Relaxed structures from a DFT study of these cases:
- tetrakis(dimethylamido)hafnium adsorbed on a full inhibitor layer of butyltrihydroxysilane (bound by Si(nBu)(OH)3 + NH2* → SiC4H11O3* + NH3; 3.4 per nm²) on amorphous Si3N4 with 4.3 NH2 and 4.3 NH per nm²
- the reaction [C4H10O3Si]H* + Hf(NMe2)4 → [C4H10O3Si]Hf(NMe2)3* + HNMe2 (Hf(NMe2)4 = tetrakis(dimethylamido)hafnium) at a full inhibitor layer of butyltrihydroxysilane (bound by Si(nBu)(OH)3 + NH2* → SiC4H11O3* + NH3; 3.4 per nm²) on amorphous Si3N4 with 4.3 NH2 and 4.3 NH per nm²
- the reaction N-H* + Hf(NMe2)4 → N-Hf(NMe2)3* + HNMe2 (Hf(NMe2)4 = tetrakis(dimethylamido)hafnium) at a full inhibitor layer of butyltrihydroxysilane (bound by Si(nBu)(OH)3 + NH2* → SiC4H11O3* + NH3; 3.4 per nm²) on amorphous Si3N4 with 4.3 NH2 and 4.3 NH per nm²
- tetrakis(dimethylamido)hafnium adsorbed on a full inhibitor layer of butyltrihydroxysilane (bound by Si(nBu)(OH)3 + NH2* → SiC4H11O3* + NH3; 3.4 per nm²), less one molecule per cell, on amorphous Si3N4 with 4.3 NH2 and 4.3 NH per nm²
- the reaction [C4H10O3Si]H* + Hf(NMe2)4 → [C4H10O3Si]Hf(NMe2)3* + HNMe2 (Hf(NMe2)4 = tetrakis(dimethylamido)hafnium) at a full inhibitor layer of butyltrihydroxysilane (bound by Si(nBu)(OH)3 + NH2* → SiC4H11O3* + NH3; 3.4 per nm²), less one molecule per cell, on amorphous Si3N4 with 4.3 NH2 and 4.3 NH per nm²
- the reaction N-H* + Hf(NMe2)4 → N-Hf(NMe2)3* + HNMe2 (Hf(NMe2)4 = tetrakis(dimethylamido)hafnium) at a full inhibitor layer of butyltrihydroxysilane (bound by Si(nBu)(OH)3 + NH2* → SiC4H11O3* + NH3; 3.4 per nm²), less one molecule per cell, on amorphous Si3N4 with 4.3 NH2 and 4.3 NH per nm²

They can include metastable forms and reference structures, such as a clean host or a free molecule. Learned potentials proposed many of the starting structures, and made any amorphous part.

A slab (C16H64N42O12Si35), relaxed in r2SCAN+rVV10 with the first 39 atoms held:
169
Lattice="10.7284 0 0 0.5929 10.8538 0 0 0 27.5" pbc="T T F"
H 2.188 4.547 6
H 5.754 2.33 6.18
H 10.494 4.261 6.169
H 3.997 7.335 6.398
H 6.981 8.052 6.417
H 3.483 2.948 6.589
H 6.258 10.457 6.727
H 5.228 4.859 6.786
Si 1.007 4.577 6.898
H 1.956 8.568 7.009
H 10.335 1.802 7.178
N 3.734 6.919 7.282
Si 5.192 1.868 7.478
N 3.711 2.662 7.536
N 8.811 6.255 7.483
H 2.967 10.382 7.474
N 5.474 0.144 7.553
H 8.732 0.884 7.605
H 11.187 8.916 7.608
N 0.959 6.191 7.706
Si 7.428 7.49 7.714
N 8.138 0.096 7.828
Si 4.791 5.75 7.882
Si 2.231 7.385 7.867
N 10.335 8.554 8.019
N 1.193 3.546 8.275
Si 10.277 6.88 8.401
N 3.258 10.443 8.433
Si 10.619 2.415 8.501
N 6.178 6.616 8.522
Si 6.697 0.455 8.707
N 6.376 2.136 8.839
Si 2.889 3.427 8.774
Si 9.291 9.658 8.783
Si 8.696 4.95 8.914
N 7.897 8.588 8.904
N 9.094 3.269 8.985
N 3.942 4.813 9.137
N 2.371 7.853 9.543
Si 2.266 0.796 9.617
N 0.547 1.146 9.555
Si 3.48 9.26 9.634
Si 7.492 3.03 9.845
N 9.784 5.974 9.783
N 7.275 4.748 9.895
N 3.081 2.267 10.003
N 4.98 8.637 9.987
Si 6.629 8.938 10.016
Si 6.413 6.2 10.222
N 7.103 10.54 10.334
N 9.648 10.542 10.294
Si 3.933 5.065 10.83
N 3.405 10.554 10.816
Si 10.523 0.283 10.882
Si 2 7.05 11.094
N 5 6.271 11.232
N 6.933 7.645 11.163
N 2.313 5.325 11.288
Si 10.029 5.75 11.441
N 7.762 2.456 11.462
Si 8.431 10.342 11.488
Si 3.648 2.445 11.635
N 4.653 3.779 11.648
Si 4.795 7.946 11.623
N 0.968 9.692 11.59
N 0.404 7.044 11.707
N 10.504 4.11 11.78
N 3.077 7.983 12.137
N 4.724 1.246 12.21
N 10.459 1.361 12.256
Si 9.404 2.784 12.294
Si 1.411 4.248 12.348
Si 10.651 8.554 12.344
N 8.989 8.85 12.278
Si 4.344 10.707 12.283
Si 6.433 1.748 12.538
N 8.72 6.042 12.501
Si 7.94 7.529 12.545
N 2.196 2.706 12.575
H 4.955 4.073 12.574
N 5.191 9.275 12.69
Si 2.153 9.344 12.798
N 7.308 0.32 12.87
H 6.1 9.431 13.099
Si 1.24 1.401 13.207
H 8.549 5.33 13.21
N 2.888 10.83 13.319
O 6.263 2.722 13.82
O 1.297 4.947 13.839
N 0.87 8.718 13.832
H 8.048 10.752 13.782
N 9.044 3.281 13.894
H 3.908 6.294 13.887
O 7.161 7.684 13.965
H 9.86 3.641 14.374
O 3.869 5.463 14.379
H 1.006 7.885 14.393
H 8.557 2.644 14.514
O 0.821 1.767 14.751
H 11.073 9.812 14.921
Si 2.402 5.114 15.033
H 1.933 2.995 15.419
Si 6.069 2.548 15.452
Si 7.497 8.181 15.49
O 8.126 9.703 15.473
H 9.092 9.887 15.566
O 10.702 10.484 15.588
H 7.172 4.68 15.692
H 5.092 8.335 15.747
O 4.625 1.849 15.758
H 3.889 2.488 15.819
O 2.572 3.653 15.76
H 7.149 0.584 15.918
H 2.271 7.381 15.869
H 2.58 0.2 15.984
O 7.245 1.549 15.986
H 5.466 4.826 16.013
O 8.639 7.126 16.024
Si 0.42 0.805 16.055
C 6.342 4.205 16.229
C 1.873 6.426 16.237
H 0.779 6.521 16.216
C 5.921 8.225 16.458
O 1.831 0.173 16.591
H 5.776 7.242 16.925
H 8.9 7.169 16.946
H 5.851 10.312 17.01
H 9.273 1.786 17.217
H 10.628 2.895 17.182
C 10.358 1.845 17.355
C 5.846 9.339 17.512
C 6.627 4.187 17.735
H 3.415 5.993 17.713
C 2.346 6.245 17.691
H 3.721 9.18 17.76
H 7.591 3.701 17.924
H 1.69 4.218 18.011
H 6.73 5.219 18.098
H 6.742 9.328 18.147
H 2.262 7.206 18.209
H 5.535 2.418 18.294
H 4.565 3.872 18.276
H 0.495 5.436 18.42
C 4.608 9.248 18.397
C 1.565 5.199 18.477
C 5.551 3.481 18.557
H 3.778 0.514 18.733
C 10.738 1.454 18.789
H 10.563 0.383 18.946
H 1.085 1.603 18.938
H 4.647 8.32 18.98
C 4.468 10.451 19.319
H 8.89 2.053 19.702
H 10.105 3.313 19.657
C 9.961 2.241 19.837
C 2.001 5.137 19.935
H 3.06 4.882 20.014
H 3.585 10.369 19.955
H 5.342 10.557 19.968
C 5.764 3.634 20.056
H 6.743 3.249 20.353
H 5.72 4.685 20.356
H 1.855 6.1 20.431
H 1.437 4.386 20.491
H 5.007 3.092 20.627
C 10.376 1.891 21.259
H 0.712 2.088 21.416
H 10.206 0.831 21.465
H 9.817 2.468 21.998

A slab (C24H88HfN46O12Si35), relaxed in r2SCAN+rVV10 with the first 39 atoms held:
206
Lattice="10.7284 0 0 0.5929 10.8538 0 0 0 32.5" pbc="T T F"
H 2.188 4.547 6
H 5.754 2.33 6.18
H 10.494 4.261 6.169
H 3.997 7.335 6.398
H 6.981 8.052 6.418
H 3.483 2.948 6.589
H 6.258 10.457 6.727
H 5.228 4.859 6.786
Si 1.007 4.577 6.898
H 1.956 8.568 7.009
H 10.335 1.802 7.179
N 3.734 6.919 7.282
Si 5.192 1.868 7.478
N 3.711 2.662 7.536
N 8.811 6.255 7.483
H 2.967 10.382 7.474
N 5.474 0.144 7.553
H 8.732 0.884 7.606
H 11.187 8.916 7.608
N 0.959 6.191 7.706
Si 7.428 7.49 7.714
N 8.138 0.096 7.828
Si 4.791 5.75 7.882
Si 2.231 7.385 7.867
N 10.335 8.554 8.019
N 1.193 3.546 8.275
Si 10.277 6.88 8.401
N 3.258 10.443 8.433
Si 10.619 2.415 8.501
N 6.178 6.616 8.522
Si 6.697 0.455 8.707
N 6.376 2.136 8.839
Si 2.889 3.427 8.774
Si 9.291 9.658 8.783
Si 8.696 4.95 8.914
N 7.897 8.588 8.904
N 9.094 3.269 8.985
N 3.942 4.813 9.137
N 2.371 7.853 9.543
Si 2.264 0.795 9.615
N 0.545 1.146 9.557
Si 3.483 9.257 9.631
Si 7.492 3.032 9.843
N 9.781 5.978 9.787
N 7.276 4.75 9.896
N 3.083 2.262 9.996
N 4.983 8.635 9.985
Si 6.632 8.935 10.023
Si 6.416 6.203 10.227
N 7.102 10.539 10.331
N 9.645 10.538 10.298
Si 3.931 5.066 10.827
N 3.405 10.552 10.813
Si 10.519 0.286 10.883
Si 1.996 7.051 11.093
N 4.998 6.27 11.23
N 6.927 7.649 11.189
N 2.307 5.326 11.273
Si 10.019 5.759 11.448
N 7.765 2.463 11.459
Si 8.426 10.339 11.49
Si 3.652 2.445 11.624
N 4.653 3.78 11.645
Si 4.799 7.945 11.621
N 0.963 9.694 11.588
N 0.402 7.049 11.713
N 10.499 4.116 11.781
N 3.077 7.985 12.131
N 4.73 1.249 12.196
N 10.459 1.363 12.26
Si 9.401 2.789 12.297
Si 1.41 4.247 12.33
Si 10.643 8.559 12.348
N 8.979 8.852 12.297
Si 4.354 10.709 12.27
Si 6.435 1.759 12.529
N 8.72 6.051 12.523
N 2.195 2.703 12.555
H 4.937 4.076 12.577
Si 7.925 7.533 12.598
N 5.193 9.277 12.683
Si 2.154 9.343 12.784
N 7.306 0.331 12.862
H 6.098 9.433 13.1
Si 1.244 1.407 13.197
H 8.535 5.317 13.208
N 2.896 10.829 13.307
O 6.269 2.738 13.812
O 1.331 4.934 13.826
N 0.869 8.731 13.836
H 8.035 10.748 13.768
N 9.046 3.286 13.896
H 4.056 6.239 13.927
O 7.174 7.656 14.04
O 3.949 5.368 14.326
H 9.865 3.636 14.38
H 1.02 7.897 14.391
H 8.543 2.662 14.517
O 0.863 1.755 14.762
H 11.09 9.838 14.93
Si 2.476 5.063 14.988
Si 6.023 2.418 15.415
H 1.951 2.974 15.394
O 8.209 9.721 15.358
H 5.311 9.798 15.445
H 9.181 9.838 15.385
H 3.137 10.628 15.362
O 4.63 1.571 15.564
Si 7.3 8.334 15.551
O 10.75 10.523 15.608
H 3.867 2.163 15.68
O 2.632 3.601 15.712
H 2.334 7.354 15.74
H 7.283 0.529 15.769
O 7.274 1.492 15.915
Si 0.649 0.685 16.025
H 6.893 4.585 16.107
C 5.684 9.033 16.134
H 9.28 5.436 16.213
C 1.99 6.403 16.169
H 0.898 6.462 16.228
H 4.91 8.257 16.188
O 2.615 10.677 16.179
H 5.169 4.515 16.355
C 6.088 3.933 16.462
O 7.942 7.385 16.668
H 8.946 3.807 16.828
H 10.586 4.452 16.911
C 9.524 4.726 17.005
H 9.181 9.362 17.257
H 0.83 2.616 17.445
H 3.66 5.977 17.449
H 6.533 10.554 17.412
C 5.921 9.651 17.52
C 0.382 1.629 17.592
C 2.615 6.268 17.566
H 0.762 9.249 17.554
H 10.044 1.827 17.735
H 5.618 6.864 17.788
H 10.857 7.629 17.813
H 3.651 0.058 17.931
C 6.314 3.546 17.932
H 7.172 2.871 17.998
H 2.632 7.252 18.049
H 4.95 1.884 18.127
H 1.944 4.285 18.051
H 6.515 8.959 18.133
C 10.837 8.656 18.195
N 9.446 9.142 18.212
H 3.919 9.226 18.188
N 9.213 5.291 18.301
C 4.682 9.998 18.33
H 4.212 3.444 18.392
H 9.02 0.388 18.49
H 6.587 4.434 18.509
C 1.907 5.286 18.49
H 0.849 5.565 18.535
C 5.121 2.862 18.589
Hf 8.396 7.111 18.712
C 1.014 0.983 18.839
H 2.101 1.049 18.752
C 5.414 6.693 18.847
H 4.993 5.687 18.938
H 1.389 10.767 18.876
C 9.243 10.36 19.01
H 8.795 3.395 19.138
H 4.631 7.396 19.162
H 0.493 8.636 19.212
H 8.178 10.495 19.203
C 9.342 4.32 19.367
H 10.387 4.042 19.538
N 6.608 6.817 19.642
C 5.019 10.14 19.806
H 3.469 4.779 19.924
C 2.484 5.242 19.901
H 5.185 0.055 19.962
H 9.761 10.258 19.96
C 5.324 2.698 20.088
C 0.58 1.607 20.16
H 10.215 1.663 20.198
H 0.937 2.639 20.206
H 5.419 9.203 20.202
H 6.205 2.083 20.298
H 8.944 4.716 20.305
H 2.581 6.245 20.324
H 10.929 6.182 20.392
H 4.146 10.413 20.4
H 4.465 2.228 20.571
H 5.491 3.665 20.566
H 1.841 4.667 20.571
N 9.285 7.459 20.579
C 6.313 6.506 21.024
H 5.73 5.579 21.1
C 10.507 6.895 21.094
H 7.846 8.887 21.17
H 0.547 7.665 21.293
H 1.391 10.643 21.331
C 1.095 0.842 21.372
H 2.185 0.874 21.425
H 5.708 7.294 21.501
C 8.762 8.413 21.535
H 7.228 6.379 21.599
H 9.488 9.21 21.769
H 10.347 6.37 22.051
H 0.707 1.261 22.302
H 8.52 7.934 22.497

A slab (C22H81HfN45O12Si35), relaxed in r2SCAN+rVV10 with the first 39 atoms held:
196
Lattice="10.7284 0 0 0.5929 10.8538 0 0 0 32.5" pbc="T T F"
H 2.188 4.547 6
H 5.754 2.33 6.18
H 10.494 4.261 6.169
H 3.997 7.335 6.398
H 6.981 8.052 6.418
H 3.483 2.948 6.589
H 6.258 10.457 6.727
H 5.228 4.859 6.786
Si 1.007 4.577 6.898
H 1.956 8.568 7.009
H 10.335 1.802 7.179
N 3.734 6.919 7.282
Si 5.192 1.868 7.478
N 3.711 2.662 7.536
N 8.811 6.255 7.483
H 2.967 10.382 7.474
N 5.474 0.144 7.553
H 8.732 0.884 7.606
H 11.187 8.916 7.608
N 0.959 6.191 7.706
Si 7.428 7.49 7.714
N 8.138 0.096 7.828
Si 4.791 5.75 7.882
Si 2.231 7.385 7.867
N 10.335 8.554 8.019
N 1.193 3.546 8.275
Si 10.277 6.88 8.401
N 3.258 10.443 8.433
Si 10.619 2.415 8.501
N 6.178 6.616 8.522
Si 6.697 0.455 8.707
N 6.376 2.136 8.839
Si 2.889 3.427 8.774
Si 9.291 9.658 8.783
Si 8.696 4.95 8.914
N 7.897 8.588 8.904
N 9.094 3.269 8.985
N 3.942 4.813 9.137
N 2.371 7.853 9.543
Si 2.26 0.796 9.614
N 0.541 1.146 9.559
Si 3.477 9.259 9.633
Si 7.493 3.031 9.846
N 9.784 5.973 9.789
N 7.276 4.749 9.896
N 3.074 2.265 10.001
N 4.977 8.635 9.98
Si 6.626 8.936 10.012
Si 6.414 6.202 10.223
N 7.101 10.537 10.331
N 9.648 10.537 10.296
Si 3.936 5.063 10.829
N 3.396 10.556 10.812
Si 10.52 0.284 10.889
Si 2 7.051 11.095
N 5.002 6.269 11.235
N 6.933 7.646 11.162
N 2.314 5.326 11.279
N 7.769 2.464 11.465
Si 10.025 5.76 11.453
Si 8.429 10.329 11.485
Si 3.647 2.444 11.63
N 4.658 3.772 11.638
Si 4.791 7.947 11.618
N 0.96 9.695 11.604
N 0.406 7.046 11.717
N 10.512 4.127 11.817
N 3.077 7.991 12.128
N 4.726 1.246 12.202
N 10.462 1.364 12.266
Si 9.408 2.789 12.303
N 8.985 8.843 12.286
Si 4.345 10.708 12.267
Si 1.428 4.26 12.359
Si 10.648 8.553 12.362
Si 6.436 1.745 12.532
N 8.719 6.054 12.525
N 2.197 2.703 12.582
H 4.927 4.067 12.576
Si 7.92 7.535 12.564
N 5.193 9.281 12.676
Si 2.153 9.339 12.798
N 7.29 0.303 12.858
H 6.124 9.475 13.013
Si 1.241 1.4 13.221
H 8.522 5.319 13.204
N 2.898 10.825 13.315
O 6.287 2.707 13.826
N 0.876 8.714 13.846
H 8.109 10.771 13.77
N 9.052 3.275 13.907
O 1.411 4.966 13.856
H 4.359 6.038 13.987
O 7.098 7.688 13.962
O 4.082 5.157 14.259
H 9.881 3.614 14.383
H 1.039 7.878 14.397
H 8.574 2.629 14.526
O 0.841 1.711 14.791
Si 2.607 5.023 14.975
H 11.071 9.8 15.013
O 8.217 9.686 15.347
Si 6.096 2.441 15.443
H 1.946 2.953 15.41
H 3.157 10.646 15.37
Si 7.222 8.369 15.457
H 5.309 9.919 15.538
H 9.151 9.751 15.633
O 4.681 1.667 15.692
H 3.918 2.27 15.748
O 2.639 3.566 15.729
H 2.754 7.339 15.654
O 10.769 10.454 15.721
H 7.314 0.524 15.795
O 7.323 1.486 15.945
H 7.058 4.625 15.88
Si 0.66 0.643 16.077
H 9.592 5.416 16.072
H 4.827 8.324 16.11
C 5.641 9.057 16.125
C 2.379 6.436 16.155
O 2.66 10.684 16.203
H 5.37 4.605 16.306
H 1.313 6.618 16.341
C 6.291 4.022 16.38
O 7.813 7.286 16.487
H 9.301 3.805 16.751
H 10.929 4.497 16.784
C 9.862 4.74 16.889
H 4.142 5.97 17.353
H 0.663 2.612 17.502
C 3.1 6.274 17.509
H 6.782 10.215 17.543
C 0.354 1.574 17.647
C 5.946 9.504 17.564
H 3.893 0.19 17.801
H 10.002 1.608 17.829
C 6.668 3.786 17.845
H 7.582 3.187 17.89
H 1.108 8.971 17.888
H 3.149 7.254 17.999
H 2.542 4.267 18.079
H 5.364 2.116 18.242
N 9.571 5.353 18.171
H 6.292 8.642 18.152
H 6.913 4.738 18.331
Hf 8.555 7.081 18.309
C 4.814 10.155 18.341
H 9.694 10.554 18.3
C 2.39 5.289 18.437
H 1.317 5.478 18.359
H 3.945 9.488 18.374
H 4.674 3.671 18.641
H 0.953 7.358 18.597
C 5.602 3.091 18.681
C 0.654 8.396 18.709
N 9.943 8.483 18.719
H 2.164 1.213 18.765
C 1.095 0.997 18.867
H 1.616 10.762 18.877
H 5.604 6.416 19.029
C 9.451 9.804 19.064
H 9.208 3.557 19.233
H 8.362 9.793 19.183
C 9.801 4.479 19.298
H 10.852 4.184 19.365
H 5.566 0.294 19.714
H 1.083 8.769 19.653
C 5.27 10.515 19.747
C 2.8 5.4 19.899
C 5.965 6.73 20.012
N 7.368 7.066 19.973
H 9.875 10.144 20.021
C 6.057 2.915 20.123
H 3.841 5.117 20.053
H 10.23 1.421 20.246
C 0.592 1.524 20.207
H 6.917 2.239 20.178
H 9.534 4.981 20.233
H 3.907 0.202 20.296
H 0.797 2.594 20.283
H 2.675 6.423 20.265
H 5.338 7.576 20.333
H 5.529 9.625 20.326
H 2.19 4.746 20.526
H 6.371 3.869 20.553
H 5.768 5.906 20.713
H 5.269 2.501 20.755
H 8.911 7.711 21.247
C 7.852 7.449 21.286
H 1.667 10.585 21.336
C 1.218 0.814 21.399
H 2.293 0.999 21.448
H 7.304 8.316 21.685
H 7.732 6.629 22.011
H 0.783 1.155 22.34

A slab (C20H79HfN47O9Si34), relaxed in r2SCAN+rVV10 with the first 39 atoms held:
190
Lattice="10.7284 0 0 0.5929 10.8538 0 0 0 30" pbc="T T F"
H 2.188 4.547 6
H 5.754 2.33 6.18
H 10.494 4.261 6.169
H 3.997 7.335 6.398
H 6.981 8.052 6.418
H 3.483 2.948 6.589
H 6.258 10.457 6.727
H 5.228 4.859 6.786
Si 1.007 4.577 6.898
H 1.956 8.568 7.009
H 10.335 1.802 7.178
N 3.734 6.919 7.282
Si 5.192 1.868 7.478
N 3.711 2.662 7.536
N 8.811 6.255 7.483
H 2.967 10.382 7.474
N 5.474 0.144 7.553
H 8.732 0.884 7.606
H 11.187 8.916 7.608
N 0.959 6.191 7.706
Si 7.428 7.49 7.714
N 8.138 0.096 7.828
Si 4.791 5.75 7.882
Si 2.231 7.385 7.867
N 10.335 8.554 8.019
N 1.193 3.546 8.275
Si 10.277 6.88 8.401
N 3.258 10.443 8.433
Si 10.619 2.415 8.501
N 6.178 6.616 8.522
Si 6.697 0.455 8.707
N 6.376 2.136 8.839
Si 2.889 3.427 8.774
Si 9.291 9.658 8.783
Si 8.696 4.95 8.914
N 7.897 8.588 8.904
N 9.094 3.269 8.985
N 3.942 4.813 9.137
N 2.371 7.853 9.543
Si 2.263 0.793 9.62
N 0.545 1.149 9.568
Si 3.479 9.26 9.632
N 9.794 5.973 9.776
Si 7.493 3.032 9.851
N 7.274 4.748 9.891
N 3.092 2.258 9.993
N 4.974 8.635 9.993
Si 6.624 8.935 10.016
Si 6.411 6.2 10.22
N 7.099 10.537 10.339
N 9.644 10.539 10.299
Si 3.928 5.068 10.825
N 3.404 10.549 10.82
Si 10.518 0.281 10.896
Si 1.992 7.055 11.094
N 4.995 6.27 11.225
N 6.931 7.641 11.156
N 2.31 5.327 11.29
Si 10.037 5.747 11.428
N 7.771 2.481 11.482
Si 8.426 10.311 11.491
Si 3.663 2.435 11.622
N 4.652 3.778 11.629
Si 4.796 7.939 11.628
N 0.965 9.685 11.593
N 10.5 4.094 11.744
N 0.406 7.039 11.724
N 4.728 1.239 12.225
N 3.063 7.978 12.157
N 10.459 1.361 12.279
Si 9.407 2.788 12.281
Si 1.405 4.223 12.32
N 8.99 8.829 12.277
Si 4.352 10.696 12.282
Si 10.651 8.549 12.37
N 2.205 2.694 12.542
H 5.034 4.063 12.526
N 8.711 6.025 12.459
Si 7.934 7.518 12.544
Si 6.443 1.732 12.561
N 5.198 9.266 12.684
Si 2.137 9.363 12.819
N 7.278 0.269 12.871
Si 1.26 1.413 13.219
H 8.582 5.305 13.161
H 6.049 9.37 13.218
N 2.901 10.833 13.33
H 3.188 6.875 13.72
H 7.726 0.103 13.765
O 1.225 4.878 13.811
N 9.045 3.293 13.91
N 0.846 8.784 13.854
N 6.28 2.684 13.956
H 6.552 3.656 14.01
O 7.172 7.657 13.97
H 8.42 2.689 14.438
H 9.917 3.392 14.424
O 5.869 5.43 14.447
H 4.914 5.663 14.448
H 5.417 2.573 14.471
O 3.356 6.322 14.517
H 0.964 8.055 14.547
O 0.889 1.827 14.755
H 10.625 10.122 14.895
H 4.515 0.409 15.131
H 8.456 4.972 15.11
Si 2.198 5.279 15.052
Si 6.837 6.545 15.149
H 4.794 8.653 15.349
O 9.729 0.036 15.43
H 2.57 3.139 15.461
O 3.049 3.973 15.552
O 8.212 5.78 15.588
H 7.065 9.724 15.562
H 11.052 6.584 15.93
H 2.72 10.582 15.889
Si 0.251 0.92 15.998
C 4.999 0.356 16.113
H 5.707 1.181 16.191
C 5.322 8.695 16.31
C 6.285 9.874 16.318
C 1.161 6.036 16.382
C 6.036 7.367 16.598
O 2.06 10.821 16.551
H 5.544 3.575 16.749
H 10.042 3 16.819
H 2.413 7.753 16.795
H 4.226 0.508 16.871
H 0.68 5.22 16.936
H 5.328 6.625 16.99
H 4.552 8.873 17.071
C 10.438 2.102 17.313
H 6.795 9.887 17.287
C 1.927 6.943 17.352
H 6.778 7.511 17.392
H 7.871 3.985 17.494
H 1.69 2.915 17.702
H 4.421 2.747 17.833
C 5.257 3.448 17.803
H 2.739 6.377 17.827
H 9.599 1.694 17.884
H 10.968 8.125 17.946
H 4.881 4.428 18.144
C 0.843 2.504 18.268
H 8.626 10.414 18.301
C 1.04 7.553 18.432
C 7.481 3.911 18.519
N 6.362 2.995 18.616
H 1.229 1.608 18.766
H 10.691 4.386 18.828
H 7.193 4.931 18.822
H 2.272 9.283 18.825
H 10.325 10.545 18.76
H 3.196 0.218 18.882
H 0.549 6.75 18.993
H 5.248 8.927 19.143
H 8.304 3.594 19.167
C 9.307 10.408 19.16
C 0.417 3.52 19.321
C 1.821 8.455 19.376
H 2.379 4.403 19.59
H 9.279 9.399 19.603
N 5.101 0.033 19.814
C 3.743 0.539 19.781
H 3.739 1.637 19.781
H 10.357 3.078 19.942
H 2.624 7.902 19.872
Hf 6.524 1.477 19.972
H 6.789 9.112 19.995
C 5.751 9.453 19.967
N 8.364 0.583 20.121
C 1.577 3.971 20.197
H 1.18 8.88 20.152
H 3.16 0.214 20.658
H 2.001 3.128 20.749
H 10.342 0.867 20.82
H 1.267 4.722 20.925
H 5.263 9.124 20.899
H 6.194 4.411 21.15
C 9.33 0.644 21.196
H 9.991 10.541 21.737
N 6.239 2.406 21.753
H 9.056 1.42 21.913
C 6.045 3.808 22.047
H 5.03 4.007 22.424
H 6.174 0.516 22.676
H 6.748 4.161 22.817
C 6.034 1.574 22.922
H 5.02 1.687 23.336
H 6.745 1.821 23.725
